Relaxed point defects in ZrAs2O7 (P21)

Each is one defect in a periodic cell, named by the atoms that it adds and removes. Nearby atoms may have rearranged, and its site needn't be the most stable one. Unless it was free, the lattice is the bulk crystal's, which may come from another functional.

One O vacancy (As12O41Zr6), relaxed in r2SCAN:
59
Lattice="-5.2395 -8.551 -0.1472 -7.548 0 7.1458 -23.2666 0 6.7042" pbc="T T T"
O -3.747 -5.271 0.209
O -5.782 -4.905 2.248
As -7.346 -4.449 2.633
O -8.375 -5.758 2.66
O -10.615 -7.761 2.848
O -12.633 -3.482 3.882
O -7.363 -3.557 4.032
O -14.824 -1.423 4.028
O -9.6 -1.487 4.137
As -10.645 -0.19 4.146
As -5.42 -0.149 4.369
O -12.186 -0.611 4.598
O -6.977 -0.617 4.714
O -20.547 -7.532 5.142
Zr -18.55 -2.212 5.091
O -15.332 -7.583 5.211
Zr -13.344 -2.2 5.318
Zr -8.113 -2.243 5.417
O -19.815 -3.719 5.837
O -14.581 -3.74 6.001
O -9.356 -3.732 6.154
O -22.297 -2.596 6.317
O -17.059 -2.614 6.498
As -25.305 -8.035 6.604
O -11.84 -2.668 6.646
O -19.478 -1.026 6.62
As -14.946 -8.091 6.829
As -20.13 -8.025 6.779
As -21.168 -3.719 6.802
O -14.232 -1.001 6.782
O -21.837 -5.236 6.945
O -9.023 -1.047 6.898
O -24.163 -6.905 6.998
As -15.944 -3.754 6.954
O -16.589 -5.285 7.084
O -18.985 -6.908 7.242
As -10.663 -3.713 7.195
O -13.782 -6.964 7.293
O -26.618 -7.934 7.648
O -21.483 -7.981 7.725
O -16.272 -8.015 7.812
Zr -28.056 -6.537 8.12
O -25.897 -3.256 8.327
Zr -22.746 -6.396 8.432
O -20.7 -3.239 8.425
Zr -17.486 -6.461 8.569
O -15.441 -3.299 8.58
O -23.996 -4.999 9.17
O -18.611 -4.848 9.256
As -25.626 -4.608 9.576
As -20.166 -4.387 9.638
O -28.557 -7.716 9.7
O -21.212 -5.681 9.686
O -23.429 -7.841 9.759
O -25.427 -3.496 10.879
O -27.624 -1.428 11.015
As -23.402 -0.117 11.222
O -24.966 -0.55 11.571
O -33.434 -7.559 12.164
